Relaxed structures: R-3m PdCoO2(01-15) on Im-3m Ta(110)

2 cells of PdCoO2(01-15) on 5 of Ta(110), with [2-1-10] along [1-13]; the film is strained by −1.6% and −3.6% in the plane and +2.6% along its normal. The learned potential PET-MAD placed the film on the substrate, for up to three pairs of terminations. DFT then relaxed up to 6 Å on each side of the interface, with the rest of the substrate held and the rest of the film rigid, and the same atoms of each slab alone.

The interface (12 Co, 24 O, 12 Pd and 25 Ta atoms), relaxed in r2SCAN+rVV10:
73
Lattice="0.9509 5.3791 0 -6.6563 2.6896 0 0 0 35.84" pbc="T T F"
Ta -3.803 2.687 6.752
Ta -0.95 2.687 6.752
Ta -4.754 5.377 6.752
Ta -1.901 5.377 6.752
Ta -5.705 8.066 6.752
Ta -1.901 1.344 8.958
Ta -5.705 4.034 8.958
Ta -2.852 4.034 8.958
Ta 0 4.034 8.958
Ta -3.803 6.723 8.958
Ta 0 0 11.322
Ta -3.804 2.69 11.322
Ta -0.951 2.69 11.322
Ta -4.755 5.379 11.322
Ta -1.902 5.379 11.322
Ta -2.797 4.068 13.576
Ta -3.823 6.68 13.556
Ta -1.864 1.365 13.668
Ta -5.69 4.027 13.686
Ta 0.028 4.033 13.721
Ta -3.777 2.66 15.598
Ta -1.793 5.352 15.937
Ta -4.79 5.381 15.976
Ta -0.875 2.757 16.108
Ta -6.57 2.737 16.268
Pd -3.495 3.87 17.712
Pd -3.25 6.61 17.712
O -6.156 5.509 17.88
O -6.588 2.81 18.266
Co -0.95 1.658 18.422
Co -0.481 4.377 18.379
O -1.862 3.236 18.796
O -1.458 5.948 18.77
Pd -4.687 5.271 19.617
Pd -5.114 2.593 19.705
O -0.975 1.741 20.502
O -0.497 4.434 20.486
Co -1.508 5.998 20.641
Co -1.966 3.313 20.654
O -3.485 2.211 20.822
O -3.026 4.896 20.803
Pd -6.13 4.135 21.733
Pd -5.652 6.82 21.72
O -1.602 6.042 22.545
O -2.079 3.358 22.552
Co -3.555 2.233 22.716
Co -3.083 4.924 22.71
O -4.559 3.804 22.893
O -4.084 6.492 22.89
Pd -0.528 3.034 23.752
Pd -0.053 5.723 23.752
O -3.637 2.258 24.608
O -3.162 4.947 24.608
Co -4.644 3.826 24.787
Co -4.168 6.516 24.787
O -6.114 2.705 24.948
O -5.639 5.394 24.948
Pd -2.09 1.932 25.794
Pd -1.614 4.622 25.794
O -4.718 3.849 26.686
O -4.243 6.539 26.686
Co -6.199 2.729 26.862
Co -5.723 5.418 26.862
O -0.535 1.606 26.985
O -0.059 4.295 26.985
Pd -3.115 3.51 27.829
Pd -2.64 6.2 27.829
O -6.349 2.766 28.733
O -5.873 5.456 28.733
Co -0.699 1.643 28.808
Co -0.223 4.332 28.808
O -1.63 3.195 29.064
O -1.154 5.885 29.064

The strained slab of R-3m PdCoO2(01-15) alone (12 Co, 24 O and 12 Pd atoms), relaxed in r2SCAN+rVV10:
48
Lattice="0.9509 5.3791 0 -6.6563 2.6896 0 0 0 25.6" pbc="T T F"
Pd -3.547 3.661 7.119
Pd -3.072 6.35 7.119
O -6.524 2.884 7.813
O -6.049 5.574 7.813
Co -0.801 1.75 8.039
Co -0.325 4.439 8.039
O -1.837 3.323 8.138
O -1.361 6.012 8.138
Pd -5.044 2.569 9.069
Pd -4.568 5.258 9.069
O -0.969 1.786 9.892
O -0.494 4.476 9.892
Co -1.969 3.354 10.048
Co -1.494 6.044 10.048
O -3.45 2.234 10.224
O -2.975 4.923 10.224
Pd -6.08 4.151 11.093
Pd -5.604 6.841 11.093
O -2.05 3.378 11.947
O -1.575 6.067 11.947
Co -3.529 2.256 12.115
Co -3.053 4.946 12.115
O -4.534 3.825 12.284
O -4.058 6.515 12.284
Pd -0.501 3.054 13.15
Pd -0.025 5.744 13.15
O -3.609 2.278 14.007
O -3.134 4.968 14.007
Co -4.616 3.847 14.185
Co -4.141 6.537 14.185
O -6.087 2.725 14.346
O -5.611 5.415 14.346
Pd -2.062 1.953 15.192
Pd -1.587 4.643 15.192
O -4.691 3.87 16.084
O -4.215 6.559 16.084
Co -6.171 2.749 16.26
Co -5.696 5.439 16.26
O -0.507 1.626 16.383
O -0.032 4.316 16.383
Pd -3.088 3.531 17.227
Pd -2.612 6.22 17.227
O -6.321 2.787 18.131
O -5.846 5.476 18.131
Co -0.671 1.663 18.207
Co -0.195 4.353 18.207
O -1.602 3.216 18.462
O -1.127 5.905 18.462

The interface (12 Co, 24 O, 12 Pd and 25 Ta atoms), relaxed in r2SCAN+rVV10:
73
Lattice="0.9509 5.3791 0 -6.6563 2.6896 0 0 0 35.84" pbc="T T F"
Ta -3.803 2.687 6.807
Ta -0.95 2.687 6.807
Ta -4.754 5.377 6.807
Ta -1.901 5.377 6.807
Ta -5.705 8.066 6.807
Ta -1.901 1.344 9.013
Ta -5.705 4.034 9.013
Ta -2.852 4.034 9.013
Ta 0 4.034 9.013
Ta -3.803 6.723 9.013
Ta 0 0 11.377
Ta -3.804 2.69 11.377
Ta -0.951 2.69 11.377
Ta -4.755 5.379 11.377
Ta -1.902 5.379 11.377
Ta -1.892 1.324 13.603
Ta -2.87 4.024 13.629
Ta 0.035 4.057 13.689
Ta -5.688 4.054 13.757
Ta -3.815 6.718 13.756
Ta -1.921 5.364 15.815
Ta -0.926 2.603 15.872
Ta -3.79 2.767 16.043
Ta -5.685 8.012 16.067
Ta -4.694 5.453 16.249
O -0.54 5.114 17.556
O -1.032 2.414 17.849
O -3.115 5.526 17.79
Co -2.509 1.309 17.864
Co -2.04 3.954 17.866
O -3.541 2.844 18.055
Pd -5.628 7.416 18.844
Pd -6.088 4.732 18.916
O -2.568 1.263 19.827
O -2.09 3.988 19.832
Co -3.555 2.844 19.977
Co -3.088 5.539 19.956
O -4.552 4.407 20.114
O -4.093 7.105 20.102
Pd -1.018 0.946 21.013
Pd -0.539 3.647 21.008
O -3.635 2.864 21.847
O -3.158 5.556 21.831
Co -4.638 4.433 22.016
Co -4.165 7.123 22.014
O -6.111 3.311 22.19
O -5.637 6 22.187
Pd -2.084 2.542 23.047
Pd -1.609 5.231 23.047
O -4.715 4.454 23.91
O -4.24 7.144 23.91
Co -6.198 3.334 24.08
Co -5.723 6.023 24.08
O -0.544 2.213 24.259
O -0.069 4.903 24.259
Pd -3.164 4.129 25.094
Pd -2.689 6.819 25.094
O -6.275 3.356 25.971
O -5.799 6.046 25.971
Co -0.625 2.235 26.157
Co -0.149 4.925 26.157
O -2.104 1.114 26.319
O -1.629 3.804 26.319
Pd -4.669 3.024 27.113
Pd -4.193 5.713 27.113
O -0.764 2.268 28.066
O -0.289 4.958 28.066
Co -2.279 1.153 28.175
Co -1.804 3.843 28.175
O -3.212 2.707 28.418
O -2.737 5.397 28.418
Pd -5.687 4.623 29.054
Pd -5.212 7.313 29.054

The strained slab of R-3m PdCoO2(01-15) alone (12 Co, 24 O and 12 Pd atoms), relaxed in r2SCAN+rVV10:
48
Lattice="0.9509 5.3791 0 -6.6563 2.6896 0 0 0 25.6" pbc="T T F"
O -0.99 2.365 7.171
O -0.515 5.054 7.171
Co -2.402 1.231 7.392
Co -1.927 3.92 7.392
O -3.419 2.799 7.48
O -2.943 5.488 7.48
Pd -6.14 4.741 8.371
Pd -5.664 7.43 8.371
O -2.537 1.26 9.223
O -2.061 3.95 9.223
Co -3.536 2.829 9.349
Co -3.06 5.518 9.349
O -4.541 4.398 9.528
O -4.066 7.088 9.528
Pd -0.989 0.936 10.402
Pd -0.513 3.626 10.402
O -3.617 2.853 11.264
O -3.142 5.542 11.264
Co -4.614 4.42 11.417
Co -4.139 7.109 11.417
O -6.098 3.3 11.591
O -5.622 5.989 11.591
Pd -2.072 2.531 12.454
Pd -1.596 5.22 12.454
O -4.702 4.443 13.317
O -4.227 7.133 13.317
Co -6.186 3.323 13.487
Co -5.71 6.012 13.487
O -0.532 2.202 13.665
O -0.056 4.891 13.665
Pd -3.151 4.118 14.5
Pd -2.676 6.808 14.5
O -6.262 3.345 15.377
O -5.787 6.035 15.377
Co -0.612 2.224 15.563
Co -0.136 4.914 15.563
O -2.092 1.103 15.725
O -1.616 3.793 15.725
Pd -4.656 3.013 16.519
Pd -4.181 5.702 16.519
O -0.752 2.257 17.472
O -0.276 4.947 17.472
Co -2.266 1.142 17.581
Co -1.791 3.832 17.581
O -3.2 2.696 17.824
O -2.724 5.386 17.824
Pd -5.675 4.612 18.461
Pd -5.199 7.302 18.461
